Relaxed structures: Fm-3m KCl(110) on R-3m RbLaO2(0001)

5 cells of KCl(110) on 12 of RbLaO2(0001), with [1-11] along [11-20]; the film is strained by +3.3% and +1.2% in the plane and −1.7% along its normal. The learned potential PET-MAD placed the film on the substrate, for up to three pairs of terminations. DFT then relaxed up to 6 Å on each side of the interface, with the rest of the substrate held and the rest of the film rigid, and the same atoms of each slab alone.

The interface (45 Cl, 45 K, 36 La, 72 O and 36 Rb atoms), relaxed in r2SCAN+rVV10:
234
Lattice="5.5835 -9.671 0 13.0283 3.2237 0 0 0 53.76" pbc="T T F"
Rb 7.249 -6.561 7.439
Rb 14.694 -6.561 7.439
Rb 5.388 -3.338 7.439
Rb 12.832 -3.338 7.439
Rb 3.526 -0.114 7.439
Rb 10.971 -0.114 7.439
O 9.189 -7.588 9.208
O 7.327 -4.365 9.208
O 14.772 -4.365 9.208
O 5.466 -1.141 9.208
O 12.911 -1.141 9.208
O 11.05 2.083 9.208
O 5.636 -7.491 9.4
O 13.081 -7.491 9.4
O 3.775 -4.267 9.4
O 11.219 -4.267 9.4
O 1.913 -1.044 9.4
O 9.358 -1.044 9.4
La 9.304 -5.37 10.333
La 16.748 -5.37 10.333
La 7.443 -2.147 10.333
La 14.887 -2.147 10.333
La 5.581 1.077 10.333
La 13.026 1.077 10.333
La 7.425 -8.604 10.566
La 5.564 -5.38 10.566
La 13.009 -5.381 10.566
La 3.703 -2.157 10.566
La 11.147 -2.157 10.566
La 9.286 1.067 10.566
O 11.1 -6.487 11.626
O 9.239 -3.263 11.626
O 16.684 -3.263 11.626
O 7.378 -0.04 11.626
O 14.823 -0.04 11.626
O 12.962 3.184 11.626
O 7.484 -6.423 11.708
O 14.929 -6.423 11.708
O 5.623 -3.199 11.708
O 13.068 -3.199 11.708
O 3.762 0.024 11.708
O 11.207 0.024 11.708
Rb 5.583 -7.522 13.679
Rb 9.306 -7.522 13.679
Rb 13.028 -7.522 13.679
Rb 3.722 -4.298 13.679
Rb 7.445 -4.298 13.679
Rb 11.167 -4.298 13.679
Rb 14.889 -4.298 13.679
Rb 1.861 -1.075 13.679
Rb 5.583 -1.075 13.679
Rb 9.306 -1.075 13.679
Rb 13.028 -1.075 13.679
Rb 11.167 2.149 13.679
O 7.445 -8.596 15.733
O 5.583 -5.373 15.733
O 9.306 -5.373 15.733
O 13.028 -5.373 15.733
O 16.751 -5.373 15.733
O 3.722 -2.149 15.733
O 7.445 -2.149 15.733
O 11.167 -2.149 15.733
O 14.889 -2.149 15.733
O 5.583 1.075 15.733
O 9.306 1.075 15.733
O 13.028 1.075 15.733
La 3.722 -6.447 16.925
La 7.445 -6.447 16.925
La 11.167 -6.447 16.925
La 14.889 -6.447 16.925
La 1.861 -3.224 16.925
La 5.583 -3.224 16.925
La 9.306 -3.224 16.925
La 13.028 -3.224 16.925
La 0 0 16.925
La 3.722 0 16.925
La 7.445 0 16.925
La 11.167 0 16.925
O 5.583 -7.522 18.116
O 9.306 -7.522 18.116
O 13.028 -7.522 18.116
O 3.722 -4.298 18.116
O 7.445 -4.298 18.116
O 11.167 -4.298 18.116
O 14.889 -4.298 18.116
O 1.861 -1.075 18.116
O 5.583 -1.075 18.116
O 9.306 -1.075 18.116
O 13.028 -1.075 18.116
O 11.167 2.149 18.116
Rb 7.445 -8.596 20.17
Rb 5.583 -5.373 20.17
Rb 9.306 -5.373 20.17
Rb 13.028 -5.373 20.17
Rb 16.751 -5.373 20.17
Rb 3.722 -2.149 20.17
Rb 7.445 -2.149 20.17
Rb 11.167 -2.149 20.17
Rb 14.889 -2.149 20.17
Rb 5.583 1.075 20.17
Rb 9.306 1.075 20.17
Rb 13.028 1.075 20.17
O 5.543 -3.241 22.149
O 7.403 -6.499 22.197
O 14.838 -6.49 22.209
O 3.803 -6.436 22.248
O 12.99 -3.257 22.168
O 1.902 -3.162 22.241
O 9.37 -3.181 22.224
O 3.658 -0.024 22.204
O 11.116 -0.014 22.174
O 5.638 -9.654 22.297
O 11.238 -6.45 22.289
O 7.486 0.05 22.263
La 9.318 -7.529 23.349
La 7.464 -4.3 23.253
La 14.916 -4.306 23.281
La 5.577 -1.058 23.311
La 13.026 -1.062 23.284
La 11.171 2.153 23.347
La 3.721 -4.304 23.479
La 11.182 -4.299 23.545
La 1.826 -1.096 23.523
La 9.273 -1.095 23.465
La 5.588 -7.523 23.587
La 13.006 -7.533 23.569
O 9.269 -5.382 24.443
O 7.379 -2.201 24.446
O 14.862 -2.171 24.399
O 16.686 -5.399 24.544
O 3.828 -2.126 24.622
O 5.496 1.01 24.611
O 12.926 0.999 24.564
O 7.528 -8.525 24.712
O 5.723 -5.289 24.699
O 13.152 -5.277 24.723
O 11.292 -2.109 24.658
O 9.377 1.115 24.654
Rb 5.747 -3.118 26.276
Rb 13.466 -2.971 26.332
Rb 11.02 -0.066 26.338
Rb 15.038 -6.356 26.432
Rb 7.849 -6.143 26.436
Rb 3.606 -0.091 26.427
K 5.149 -7.689 28.724
K 6.34 1.412 28.716
Cl 8.565 -7.967 29.112
Cl 14.987 -4.176 29.084
K 11.696 -3.907 29.072
Cl 8.668 -3.553 29.109
Cl 2.781 -2.749 29.135
K 12.801 0.84 29.075
Cl 9.523 1.122 29.103
K 5.723 -3.15 29.528
Cl 12.246 -1.536 31.019
Cl 11.85 -6.12 31.099
K 15.383 -1.9 31.102
K 9.109 -1.172 31.094
Cl 5.99 -0.714 31.149
Cl 12.655 3.065 31.091
K 15.042 -6.361 31.203
K 8.664 -5.798 31.201
Cl 5.48 -5.585 31.151
K 2.81 -0.481 31.194
K 12.056 -3.793 33.303
Cl 8.885 -3.455 33.31
Cl 2.578 -2.83 33.311
K 12.436 0.73 33.297
Cl 8.525 -7.979 33.407
K 5.348 -7.689 33.36
Cl 15.203 -4.102 33.359
K 5.73 -3.143 33.362
Cl 9.292 1.038 33.355
K 6.12 1.399 33.355
K 15.037 -6.367 35.492
Cl 11.873 -6.045 35.492
K 8.709 -5.723 35.492
Cl 5.545 -5.4 35.492
K 15.409 -1.854 35.492
Cl 12.245 -1.532 35.492
K 9.081 -1.209 35.492
Cl 5.917 -0.887 35.492
K 2.753 -0.565 35.492
Cl 12.618 2.981 35.492
Cl 8.523 -7.979 37.662
K 5.359 -7.657 37.662
Cl 15.223 -4.111 37.662
K 12.059 -3.788 37.662
Cl 8.895 -3.466 37.662
K 5.731 -3.144 37.662
Cl 2.567 -2.821 37.662
K 12.432 0.725 37.662
Cl 9.268 1.047 37.662
K 6.104 1.369 37.662
K 15.037 -6.367 39.831
Cl 11.873 -6.045 39.831
K 8.709 -5.723 39.831
Cl 5.545 -5.4 39.831
K 15.409 -1.854 39.831
Cl 12.245 -1.532 39.831
K 9.081 -1.209 39.831
Cl 5.917 -0.887 39.831
K 2.753 -0.565 39.831
Cl 12.618 2.981 39.831
Cl 8.523 -7.979 42.001
K 5.359 -7.657 42.001
Cl 15.223 -4.111 42.001
K 12.059 -3.788 42.001
Cl 8.895 -3.466 42.001
K 5.731 -3.144 42.001
Cl 2.567 -2.821 42.001
K 12.432 0.725 42.001
Cl 9.268 1.047 42.001
K 6.104 1.369 42.001
K 15.042 -6.365 44.211
Cl 11.874 -6.045 44.203
K 8.714 -5.72 44.211
Cl 5.546 -5.4 44.203
K 15.414 -1.852 44.211
Cl 12.247 -1.532 44.203
K 9.086 -1.207 44.211
Cl 5.919 -0.887 44.203
K 2.758 -0.562 44.211
Cl 12.619 2.981 44.203
K 5.357 -7.661 46.23
K 12.057 -3.793 46.23
K 5.729 -3.148 46.23
K 12.429 0.721 46.23
K 6.101 1.365 46.23
Cl 8.524 -7.973 46.282
Cl 15.224 -4.105 46.282
Cl 8.896 -3.46 46.282
Cl 2.568 -2.815 46.282
Cl 9.268 1.053 46.282

The strained slab of Fm-3m KCl(110) alone (45 Cl and 45 K atoms), relaxed in r2SCAN+rVV10:
90
Lattice="5.5835 -9.671 0 13.0283 3.2237 0 0 0 30.72" pbc="T T F"
Cl 8.521 -7.979 6.738
Cl 15.222 -4.11 6.737
Cl 8.896 -3.465 6.742
Cl 2.568 -2.821 6.739
Cl 9.268 1.045 6.741
K 5.356 -7.662 6.812
K 12.054 -3.795 6.814
K 5.733 -3.15 6.816
K 12.435 0.717 6.813
K 6.101 1.361 6.812
K 15.037 -6.369 8.807
Cl 11.871 -6.05 8.849
K 8.708 -5.726 8.81
K 15.409 -1.855 8.808
K 9.081 -1.21 8.813
K 2.754 -0.563 8.811
Cl 12.616 2.978 8.847
Cl 5.543 -5.404 8.852
Cl 12.243 -1.535 8.851
Cl 5.915 -0.889 8.853
Cl 8.523 -7.981 11.026
K 5.358 -7.66 11.046
Cl 15.222 -4.112 11.026
K 12.058 -3.792 11.046
Cl 8.892 -3.467 11.028
K 5.729 -3.148 11.048
Cl 2.564 -2.822 11.027
K 12.433 0.721 11.047
Cl 9.266 1.047 11.027
K 6.109 1.367 11.046
K 15.038 -6.37 13.193
Cl 11.874 -6.047 13.193
K 8.71 -5.725 13.193
Cl 5.546 -5.403 13.193
K 15.41 -1.857 13.193
Cl 12.246 -1.534 13.193
K 9.082 -1.212 13.193
Cl 5.918 -0.889 13.193
K 2.754 -0.567 13.193
Cl 12.619 2.979 13.193
Cl 8.524 -7.981 15.362
K 5.36 -7.659 15.362
Cl 15.224 -4.113 15.362
K 12.06 -3.791 15.362
Cl 8.896 -3.468 15.362
K 5.732 -3.146 15.362
Cl 2.568 -2.824 15.362
K 12.432 0.722 15.362
Cl 9.268 1.045 15.362
K 6.104 1.367 15.362
K 15.038 -6.37 17.532
Cl 11.874 -6.047 17.532
K 8.71 -5.725 17.532
Cl 5.546 -5.403 17.532
K 15.41 -1.857 17.532
Cl 12.246 -1.534 17.532
K 9.082 -1.212 17.532
Cl 5.918 -0.889 17.532
K 2.754 -0.567 17.532
Cl 12.619 2.979 17.532
Cl 8.524 -7.981 19.702
K 5.36 -7.659 19.702
Cl 15.224 -4.113 19.702
K 12.06 -3.791 19.702
Cl 8.896 -3.468 19.702
K 5.732 -3.146 19.702
Cl 2.568 -2.824 19.702
K 12.432 0.722 19.702
Cl 9.268 1.045 19.702
K 6.104 1.367 19.702
K 15.043 -6.367 21.912
Cl 11.875 -6.047 21.904
K 8.715 -5.723 21.912
Cl 5.547 -5.403 21.904
K 15.415 -1.854 21.912
Cl 12.248 -1.534 21.904
K 9.087 -1.209 21.912
Cl 5.92 -0.889 21.904
K 2.759 -0.565 21.912
Cl 12.62 2.979 21.904
K 5.358 -7.663 23.931
K 12.058 -3.795 23.931
K 5.73 -3.15 23.931
K 12.43 0.718 23.931
K 6.102 1.363 23.931
Cl 8.525 -7.976 23.983
Cl 15.225 -4.107 23.983
Cl 8.897 -3.463 23.983
Cl 2.569 -2.818 23.983
Cl 9.269 1.051 23.983
